Relaxed surfaces of Y3Sc2Ga3O12 (Ia-3d)

Miller indices refer to the conventional cell with roughly a = 12.6 Å. A slab's termination, or an adsorbate's site, needn't be the most stable one. Unless it was free, the lattice is the bulk crystal's, which may come from another functional.

A (100) slab (24 Ga, 96 O, 16 Sc and 24 Y atoms), relaxed in r2SCAN with the first 60 atoms held:
160
Lattice="12.4821 0 0 0 12.4821 0 0 0 27.7821" pbc="T T F"
O 0.732 1.93 11.979
O 11.751 4.311 11.979
O 5.51 8.171 11.979
O 6.973 10.552 11.979
Sc 0 0 12.331
Sc 6.241 0 12.331
Y 3.121 1.56 12.331
Ga 9.362 1.56 12.331
Ga 3.121 4.681 12.331
Y 9.362 4.681 12.331
Sc 0 6.241 12.331
Sc 6.241 6.241 12.331
Y 3.121 7.801 12.331
Ga 9.362 7.801 12.331
Ga 3.121 10.922 12.331
Y 9.362 10.922 12.331
O 5.51 1.93 12.683
O 6.973 4.311 12.683
O 0.732 8.171 12.683
O 11.751 10.552 12.683
O 8.171 0.352 13.062
O 4.311 5.889 13.062
O 10.552 6.593 13.062
O 1.93 12.13 13.062
O 10.093 2.769 13.521
O 2.389 3.473 13.521
O 8.63 9.01 13.521
O 3.852 9.714 13.521
Y 0 3.121 13.891
Ga 6.241 3.121 13.891
Ga 0 9.362 13.891
Y 6.241 9.362 13.891
O 12.13 0.732 14.261
O 0.352 5.51 14.261
O 6.593 6.973 14.261
O 5.889 11.751 14.261
O 3.473 1.19 14.72
O 9.01 5.051 14.72
O 2.769 7.431 14.72
O 9.714 11.292 14.72
O 7.431 2.389 15.099
O 5.051 3.852 15.099
O 11.292 8.63 15.099
O 1.19 10.093 15.099
Y 1.56 0 15.451
Ga 4.681 0 15.451
Y 7.801 0 15.451
Ga 10.922 0 15.451
Sc 3.121 3.121 15.451
Sc 9.362 3.121 15.451
Ga 1.56 6.241 15.451
Y 4.681 6.241 15.451
Ga 7.801 6.241 15.451
Y 10.922 6.241 15.451
Sc 3.121 9.362 15.451
Sc 9.362 9.362 15.451
O 1.19 2.389 15.803
O 11.292 3.852 15.803
O 5.051 8.63 15.803
O 7.431 10.093 15.803
O 0.178 0.87 7.938
Y 12.446 3.096 7.923
Ga 0.579 9.755 7.963
O 6.524 12.012 7.958
O 12.142 5.273 8.073
O 5.981 6.813 8.08
O 2.008 10.876 8.191
O 1.443 8.257 8.382
O 9.164 1.258 8.533
O 3.343 5.008 8.544
O 9.685 7.384 8.526
O 11.455 10.07 8.657
Ga 7.85 0.038 9.02
O 5.062 2.29 9.026
O 7.522 4.053 9.009
Ga 1.412 12.473 9.007
Ga 4.698 6.158 9.1
Sc 3.344 3.082 9.249
Ga 10.944 6.221 9.153
Y 7.687 6.311 9.242
Sc 9.352 9.242 9.246
Y 4.961 0.063 9.257
Y 10.887 0.126 9.306
Sc 9.176 3.17 9.33
Y 1.562 6.111 9.268
Sc 3.194 9.271 9.294
O 2.778 1.037 9.522
O 1.258 3.627 9.517
O 11.252 2.507 9.573
O 7.578 8.648 9.749
O 4.871 10.17 9.692
O 9.113 11.261 9.741
O 3.46 7.403 9.941
O 9.848 5.018 10.004
O 12.175 7.036 10.362
O 0.323 11.781 10.382
O 6.766 0.677 10.466
O 5.739 5.475 10.507
Y 6.272 3.174 10.637
Ga 6.217 9.385 10.69
Ga 0.006 3.131 10.812
Y 12.419 9.347 10.869
O 10.145 9.024 11.133
O 2.336 9.706 11.093
O 8.628 2.77 11.185
O 3.764 3.418 11.157
O 10.554 0.36 11.589
O 1.902 5.848 11.577
O 8.183 6.576 11.642
O 4.276 12.18 11.628
O 9.695 1.19 16.14
O 2.808 5.071 16.13
O 8.99 7.424 16.225
O 3.501 11.288 16.21
O 5.899 0.779 16.644
O 6.587 5.463 16.608
O 0.362 7.003 16.622
O 12.13 11.773 16.636
Y 6.163 3.127 16.913
Ga 6.252 9.347 16.972
Ga 12.47 3.11 17.083
O 3.964 2.789 17.347
Y 12.481 9.371 17.251
O 8.54 3.431 17.41
O 2.532 8.929 17.404
O 10.037 9.76 17.369
O 8.161 12.118 17.781
O 1.954 0.483 17.873
O 10.577 5.753 17.878
O 4.392 6.431 18.049
O 0.73 4.435 18.059
O 11.658 1.883 18.154
O 6.784 8.079 18.227
O 5.716 10.586 18.254
Sc 6.203 0.078 18.481
Y 9.518 1.455 18.459
Y 2.848 4.606 18.545
Sc 6.343 6.07 18.465
Sc 0.062 6.324 18.499
Y 9.449 7.847 18.501
Y 3.058 10.913 18.485
Sc 0.006 12.455 18.502
Ga 9.301 4.702 18.595
Ga 9.317 10.907 18.643
Ga 3.213 1.615 18.701
Ga 3.199 7.758 18.708
O 11.581 8.054 18.813
O 0.911 10.691 18.796
O 6.066 4.132 19.093
O 4.331 0.204 19.194
O 8.222 6.073 19.248
O 10.545 12.132 19.223
O 1.932 6.57 19.273
O 7.245 1.48 19.46
O 8.417 9.703 19.722
O 2.768 2.929 19.81
Ga 7.391 3.207 19.839
O 4.105 8.97 19.776
Y 6.248 9.319 19.877
O 9.182 3.422 19.978

A (110) slab (24 Ga, 96 O, 16 Sc and 24 Y atoms), relaxed in r2SCAN:
160
Lattice="10.8098 0 0 -3.6033 10.1916 0 0 0 32.9523" pbc="T T F"
O 4.832 9.712 7.672
O 0.525 0.738 7.874
Sc 5.189 7.523 7.921
O 1.451 9.727 8.036
O 4.976 5.585 8.111
O 3.499 2.586 8.401
Ga 9.68 0.67 8.496
Ga 3.174 9.645 8.526
O 9.078 2.409 8.735
O 3.498 7.768 8.845
O -1.406 8.687 8.779
Y 2.994 4.914 8.917
Sc 0.481 8.291 8.901
Y -0.803 4.302 8.993
Y 2.164 0.992 9.064
O 0.688 6.234 9.114
O 1.216 3.563 9.365
O 6.429 7.496 9.429
O 6.498 2.826 9.559
Ga 4.753 2.417 9.715
Ga -2.555 7.696 9.836
Y 6.292 5.05 9.975
O 8.541 5.792 9.986
O 9.541 0.071 10.337
O 3.257 10.12 10.339
O 4.287 4.133 10.446
Y 8.123 1.891 10.82
O 2.835 6.286 10.931
O 4.078 1.231 10.974
Ga 1.072 6.625 10.967
Y 4.44 8.21 11.002
O 0.733 8.461 10.953
Ga 0.862 3.128 11.118
O -0.917 3.553 11.06
O 1.313 1.362 11.226
O -2.342 8.564 11.413
O 5.401 6.21 11.795
Sc 1.786 10.121 11.827
O 7.284 3.945 11.873
Sc 7.205 10.095 11.959
Sc 8.972 5.045 12.135
Sc 3.725 4.969 12.204
O -0.041 6.108 12.301
O 1.914 3.877 12.404
O 6.731 1.306 12.731
O 3.101 8.695 12.809
O 5.835 8.723 12.805
O 9.503 1.296 12.89
Y 2.736 1.762 13.099
Y -0.895 8.204 13.104
Ga 6.349 3.049 13.182
O 8.129 6.537 13.231
Ga 6.346 6.988 13.178
O 4.54 3.406 13.257
O 0.517 10.119 13.527
O -2.232 10.095 13.634
O -1.293 4.237 13.947
O 3.15 5.782 14.013
Ga 2.706 7.565 14.226
Y 4.495 10.14 14.183
Ga 9.925 2.452 14.251
Y 0.932 4.987 14.323
O 0.914 2.658 14.595
O 0.911 7.333 14.554
O 5.903 6.299 14.837
O 6.752 3.687 14.873
Ga 4.533 0.503 15.264
O 3.537 2.052 15.325
O -1.706 7.903 15.306
Ga -2.681 9.473 15.311
Y 4.535 4.334 15.417
Y 8.115 5.632 15.391
O 6.324 0.742 15.64
O 8.954 1.654 15.609
O 3.678 8.376 15.566
O 6.325 9.273 15.648
O -0.474 5.519 16.192
O 2.33 4.44 16.25
Sc 0.017 7.528 16.443
Sc 5.422 7.552 16.424
Sc 1.818 2.432 16.458
Sc 7.223 2.457 16.477
O 1.327 0.424 16.709
O 0.529 9.535 16.651
O 5.48 3.28 17.335
O 8.126 4.178 17.253
O 4.522 5.838 17.261
O 7.153 6.75 17.292
Y 9.916 0.536 17.51
Y 2.733 9.43 17.485
O 0.096 2.807 17.596
Ga -0.879 4.377 17.59
Ga 2.732 5.599 17.637
O 1.736 7.147 17.576
O 4.95 8.782 18.028
O 7.704 1.203 18.064
O 2.712 2.238 18.347
O -0.887 7.754 18.306
Ga 8.123 7.548 18.65
Y -0.869 10.083 18.578
Ga 4.508 2.469 18.675
Y 6.297 5.044 18.718
O 4.951 0.686 18.888
O -3.094 9.333 18.954
O -0.43 4.999 19.267
O 2.319 5.023 19.374
O 2.738 8.502 19.644
O 9.93 1.441 19.67
Ga 8.147 1.893 19.723
Ga 4.547 8.144 19.719
Y 0.907 3.108 19.797
Y 0.935 6.858 19.802
O 7.701 6.392 20.011
O 4.902 3.599 20.092
O 7.637 3.627 20.096
O 4.929 6.402 20.17
O 0.112 8.973 20.497
O 1.76 1.012 20.6
Sc 1.923 10.065 20.697
Sc 7.17 10.14 20.766
Sc 9.007 5 20.942
O 5.482 9.041 21.028
O 7.203 1.114 21.106
Sc 3.588 5.025 21.074
O -0.54 3.468 21.488
O -0.488 6.458 21.675
Ga -0.939 8.223 21.783
O -2.718 8.649 21.841
Ga 2.874 1.529 21.934
Y 6.242 3.114 21.899
O 2.534 3.365 21.948
O 2.277 6.327 21.927
O 4.636 1.19 21.971
Y 6.321 6.987 22.081
O 2.485 9.228 22.455
O 5.059 5.024 22.562
O 7.739 5.167 22.564
O 10.343 0.696 22.915
Y 4.491 10.146 22.926
Ga -0.754 2.6 23.065
Ga 2.951 7.513 23.186
O 4.696 7.921 23.342
O 8.231 2.4 23.472
O -0.586 8.659 23.536
O 2.49 1.138 23.787
Y 0.362 6.087 23.837
Y -2.605 9.398 23.909
Sc 2.283 3.195 24
Y 1.192 10.01 23.984
O 5.3 2.673 24.056
O 0.395 3.591 24.122
O 7.277 7.505 24.166
Ga 4.975 4.549 24.375
Ga 7.879 5.766 24.405
O 1.697 7.682 24.5
O 6.777 0.489 24.79
O 3.252 4.631 24.865
Sc 6.991 2.427 24.98
O -1.277 5.834 25.027
O 6.634 4.616 25.229

A (100) slab (24 Ga, 96 O, 16 Sc and 24 Y atoms), relaxed in r2SCAN with the first 64 atoms held:
160
Lattice="12.4821 0 0 0 12.4821 0 0 0 27.412" pbc="T T F"
O 1.93 0.352 11.599
O 10.552 5.889 11.599
O 4.311 6.593 11.599
O 8.171 12.13 11.599
O 11.751 1.93 11.979
O 0.732 4.311 11.979
O 6.973 8.171 11.979
O 5.51 10.552 11.979
Sc 0 0 12.331
Sc 6.241 0 12.331
Ga 3.121 1.56 12.331
Y 9.362 1.56 12.331
Y 3.121 4.681 12.331
Ga 9.362 4.681 12.331
Sc 0 6.241 12.331
Sc 6.241 6.241 12.331
Ga 3.121 7.801 12.331
Y 9.362 7.801 12.331
Y 3.121 10.922 12.331
Ga 9.362 10.922 12.331
O 6.973 1.93 12.683
O 5.51 4.311 12.683
O 11.751 8.171 12.683
O 0.732 10.552 12.683
O 4.311 0.352 13.062
O 8.171 5.889 13.062
O 1.93 6.593 13.062
O 10.552 12.13 13.062
O 2.389 2.769 13.521
O 10.093 3.473 13.521
O 3.852 9.01 13.521
O 8.63 9.714 13.521
Y 0 3.121 13.891
Ga 6.241 3.121 13.891
Ga 0 9.362 13.891
Y 6.241 9.362 13.891
O 0.352 0.732 14.261
O 12.13 5.51 14.261
O 5.889 6.973 14.261
O 6.593 11.751 14.261
O 9.01 1.19 14.72
O 3.473 5.051 14.72
O 9.714 7.431 14.72
O 2.769 11.292 14.72
O 5.051 2.389 15.099
O 7.431 3.852 15.099
O 1.19 8.63 15.099
O 11.292 10.093 15.099
Ga 1.56 0 15.451
Y 4.681 0 15.451
Ga 7.801 0 15.451
Y 10.922 0 15.451
Sc 3.121 3.121 15.451
Sc 9.362 3.121 15.451
Y 1.56 6.241 15.451
Ga 4.681 6.241 15.451
Y 7.801 6.241 15.451
Ga 10.922 6.241 15.451
Sc 3.121 9.362 15.451
Sc 9.362 9.362 15.451
O 11.292 2.389 15.803
O 1.19 3.852 15.803
O 7.431 8.63 15.803
O 5.051 10.093 15.803
Ga 6.241 3.121 7.37
Ga 0 9.362 7.37
Y 0 3.121 7.928
Y 6.241 9.362 7.928
O 12.134 0.942 8.009
O 0.348 5.299 8.009
O 6.589 7.183 8.009
O 5.893 11.54 8.009
O 3.389 1.16 8.507
O 9.093 5.081 8.507
O 2.852 7.401 8.507
O 9.63 11.322 8.507
O 7.415 2.333 8.789
O 5.067 3.908 8.789
O 11.308 8.574 8.789
O 1.174 10.149 8.789
Ga 10.917 0.047 9.089
Ga 1.565 6.194 9.089
Ga 7.806 6.288 9.089
Ga 4.676 12.435 9.089
Y 1.536 0.017 9.326
Sc 3.315 3.054 9.298
Sc 9.167 3.187 9.298
Y 10.946 6.224 9.326
Y 4.705 6.258 9.326
Sc 2.926 9.295 9.298
Sc 9.556 9.428 9.298
Y 7.777 12.465 9.326
O 1.264 2.541 9.535
O 11.218 3.7 9.535
O 4.977 8.782 9.535
O 7.505 9.941 9.535
O 9.676 1.235 9.822
O 2.806 5.007 9.822
O 9.047 7.476 9.822
O 3.435 11.248 9.822
O 5.856 0.688 10.337
O 6.626 5.553 10.337
O 0.385 6.929 10.337
O 12.097 11.794 10.337
Ga 0 3.121 10.829
Y 6.241 3.121 10.789
Y 0 9.362 10.789
Ga 6.241 9.362 10.829
O 3.907 2.742 11.122
O 8.575 3.499 11.122
O 2.334 8.983 11.122
O 10.148 9.74 11.122
O 2.815 1.169 16.091
O 9.667 5.072 16.091
O 3.426 7.41 16.091
O 9.056 11.313 16.091
O 6.589 0.714 16.598
O 5.893 5.527 16.598
O 12.134 6.955 16.598
O 0.348 11.769 16.598
Ga 0 3.121 17.093
Ga 6.241 9.362 17.093
Y 6.241 3.121 17.227
Y 0 9.362 17.227
O 8.616 2.725 17.287
O 3.867 3.516 17.287
O 10.108 8.966 17.287
O 2.374 9.757 17.287
O 10.632 0.485 17.801
O 1.85 5.756 17.801
O 8.091 6.726 17.801
O 4.391 11.997 17.801
O 0.853 1.869 18.07
O 11.629 4.373 18.07
O 5.388 8.11 18.07
O 7.094 10.614 18.07
Sc 6.328 0.016 18.492
Y 3.125 1.552 18.498
Y 9.357 4.689 18.498
Sc 6.154 6.225 18.492
Sc 12.395 6.257 18.492
Y 3.116 7.793 18.498
Y 9.366 10.93 18.498
Sc 0.087 12.466 18.492
Ga 9.366 1.611 18.6
Ga 3.116 4.63 18.6
Ga 9.357 7.852 18.6
Ga 3.125 10.871 18.6
O 5.395 1.768 18.798
O 7.087 4.473 18.798
O 0.846 8.009 18.798
O 11.636 10.714 18.798
O 8.231 0.296 19.156
O 4.251 5.945 19.156
O 10.492 6.537 19.156
O 1.99 12.187 19.156
O 9.941 2.93 19.703
O 2.541 3.311 19.703
O 8.782 9.171 19.703
O 3.7 9.553 19.703
